Relaxed structures from a DFT study of these cases:
- bulk polar (Pca21) Hf0.5Zr0.5O2; ordered alloy, stress-free
- bulk fcc Pt; stress-free
- a shorted capacitor of polar (Pca21) Hf0.5Zr0.5O2 (001) between Pt(110) electrodes; 8 cation planes thick, ordered alloy, fcc Pt strained to fit the film, abrupt single-domain model

They can include metastable forms, forms that only their symmetry keeps from distorting, and reference structures, such as a clean host or a free molecule. Many lattices were held, and may come from another functional. Learned potentials proposed many of the starting structures, and made any amorphous part.

A periodic stack of film and electrode (24 Hf, 96 O, 56 Pt and 24 Zr atoms), relaxed in r2SCAN+rVV10 with its third lattice vector free:
200
Lattice="5.2453 0 0 0.0046 15.1053 0 -1.7905 7.0539 31.7704" pbc="T T T"
Hf 5.067 4.779 0.033
Zr 2.45 7.672 -0.003
O 3.349 0.843 0.575
O 0.706 1.532 0.616
O 3.318 5.879 0.565
O 0.683 6.566 0.589
O 3.345 10.908 0.586
O 0.716 11.599 0.597
O 1.357 8.97 1.248
O 4.019 13.554 1.187
O 1.371 14.003 1.192
O 3.993 3.476 1.253
O 1.359 3.899 1.252
O 4.006 8.549 1.252
Hf 0.183 2.524 2.505
Zr 2.796 4.908 2.496
Hf 0.176 7.559 2.487
Zr 2.809 9.947 2.513
Hf 0.178 12.604 2.47
Zr 2.802 14.982 2.472
O 4.574 0.816 3.141
O 1.946 1.581 3.14
O 4.582 5.846 3.138
O 1.952 6.633 3.117
O 1.949 11.671 3.112
O 4.584 10.9 3.152
O 3.881 3.502 3.748
O 1.238 3.924 3.749
O 3.886 8.536 3.744
O 1.238 8.959 3.741
O 3.876 13.577 3.713
O 1.231 13.993 3.718
Zr 2.459 2.545 5.035
Hf -0.166 4.863 5.025
Zr 2.46 7.577 5.029
Hf -0.158 9.902 5.019
Zr 2.462 12.618 5.014
Hf -0.16 14.94 5.006
O 3.303 5.828 5.635
O 3.304 10.867 5.626
O 3.312 15.903 5.637
O 0.673 1.563 5.664
O 0.672 6.6 5.655
O 0.683 11.634 5.66
O 4.019 3.495 6.279
O 1.372 3.923 6.277
O 4.022 8.533 6.268
O 1.376 8.955 6.264
O 4.026 13.567 6.252
O 1.38 13.994 6.255
Hf 0.181 2.55 7.55
Hf 0.178 7.577 7.538
Zr 2.8 9.921 7.543
Hf 0.182 12.623 7.529
Zr 2.805 14.964 7.541
Zr 2.804 4.881 7.559
O 1.963 6.633 8.142
O 4.59 5.846 8.178
O 4.588 10.893 8.173
O 1.958 11.668 8.152
O 4.592 15.923 8.18
O 1.965 16.705 8.156
O 3.891 3.493 8.805
O 1.244 3.928 8.806
O 3.885 8.535 8.786
O 1.242 8.96 8.78
O 3.889 13.573 8.78
O 1.242 13.999 8.787
Hf -0.159 9.903 10.045
Zr 2.453 2.544 10.089
Hf -0.172 4.863 10.076
Zr 2.463 7.556 10.065
Zr 2.464 12.618 10.056
Hf -0.162 14.953 10.06
O 3.281 5.796 10.644
O 0.651 6.623 10.655
O 3.301 10.86 10.652
O 0.677 11.641 10.69
O 3.288 15.88 10.653
O 0.662 16.694 10.681
O 4.003 3.483 11.341
O 1.359 3.934 11.342
O 4.025 8.528 11.307
O 1.371 8.964 11.296
O 4.02 13.56 11.311
O 1.378 13.998 11.317
Zr 2.806 9.922 12.545
Zr 2.813 4.883 12.619
Hf 0.195 7.56 12.555
Hf 0.193 12.616 12.555
Zr 2.814 14.972 12.583
Hf 0.192 17.662 12.599
O 2.035 6.716 13.042
O -0.598 5.786 13.104
O -0.593 15.851 13.108
O 2.008 16.75 13.117
O -0.63 10.858 13.157
O 1.993 11.689 13.153
O 3.913 8.524 13.83
O 1.277 8.995 13.823
O 3.917 13.529 13.846
O 3.918 3.465 13.877
O 1.26 3.947 13.879
O 1.269 13.996 13.851
Zr 2.455 7.578 15.029
Hf -0.18 9.894 15.03
Hf -0.17 14.946 15.034
Hf -0.203 4.886 15.109
Zr 2.459 12.599 15.074
Zr 2.431 17.649 15.118
O 0.568 6.774 15.346
O 3.14 5.711 15.36
O 3.215 15.774 15.408
O 0.542 16.778 15.467
O 3.252 10.799 15.581
O 0.585 11.707 15.553
O 1.314 4.011 16.406
O 3.944 8.531 16.403
O 1.291 9.043 16.401
O 3.933 13.538 16.414
O 1.302 14.034 16.422
O 3.962 18.522 16.401
Hf 0.185 7.446 17.342
O -0.512 5.61 17.389
Hf 0.161 12.543 17.429
Zr 2.801 15.115 17.424
Zr 2.856 4.919 17.509
O 2.129 16.959 17.501
Hf 0.231 17.606 17.492
Zr 2.812 9.923 17.579
O 2.104 6.808 17.695
O 2.039 11.769 17.749
O -0.513 15.75 17.813
O -0.611 10.755 18.012
Pt 2.07 8.03 19.479
Pt -0.367 14.519 19.57
Pt -0.575 7.837 19.838
Pt 1.899 12.115 19.804
Pt -0.691 18.808 19.771
Pt 1.926 18.875 19.783
Pt -0.738 11.783 19.948
Pt 2.207 14.884 20.004
Pt 0.667 5.788 21.011
Pt 3.283 5.817 20.958
Pt 0.714 9.746 21.142
Pt 0.643 16.834 21.06
Pt 3.305 9.709 21.182
Pt 3.282 16.957 21.222
Pt 0.65 13.332 21.772
Pt 3.312 13.292 21.801
Pt 1.963 7.673 22.545
Pt -0.656 7.62 22.64
Pt -0.588 18.928 22.612
Pt 2.026 19.042 22.617
Pt -0.632 11.263 23.032
Pt 1.983 11.276 23.03
Pt -0.639 15.326 23.042
Pt 1.983 15.318 23.011
Pt 0.683 5.765 24.124
Pt 3.299 5.774 24.135
Pt 0.677 17.291 24.35
Pt 3.298 17.29 24.348
Pt 0.675 9.321 24.359
Pt 3.29 9.319 24.364
Pt 0.679 13.327 24.543
Pt 3.302 13.276 24.56
Pt -0.649 7.485 25.826
Pt -0.629 19.142 25.839
Pt 1.994 19.139 25.816
Pt 1.97 7.501 25.863
Pt 1.99 15.446 25.945
Pt -0.643 11.175 25.959
Pt 1.98 11.184 25.966
Pt -0.632 15.429 25.962
Pt 0.675 13.304 27.278
Pt 3.299 13.32 27.281
Pt 0.674 20.865 27.439
Pt 3.301 20.872 27.44
Pt 3.297 17.404 27.535
Pt 0.672 9.226 27.556
Pt 3.286 9.216 27.584
Pt 0.672 17.418 27.551
Pt -0.629 11.341 28.612
Pt -0.642 15.264 28.649
Pt 1.981 15.273 28.612
Pt 1.992 11.405 28.675
Pt 1.978 7.465 29.139
Pt -0.627 19.148 29.121
Pt -0.639 7.479 29.176
Pt 2.005 19.146 29.16
O -0.686 20.845 30.412
O 1.943 20.87 30.41
O -0.628 15.901 30.548
O 2.006 10.704 30.551
O -0.61 10.957 30.568
O 2.013 15.689 30.563
Zr 0.662 9.674 31.712
Hf 3.293 16.879 31.747
Zr 0.667 19.691 31.741
Hf 3.297 21.963 31.747
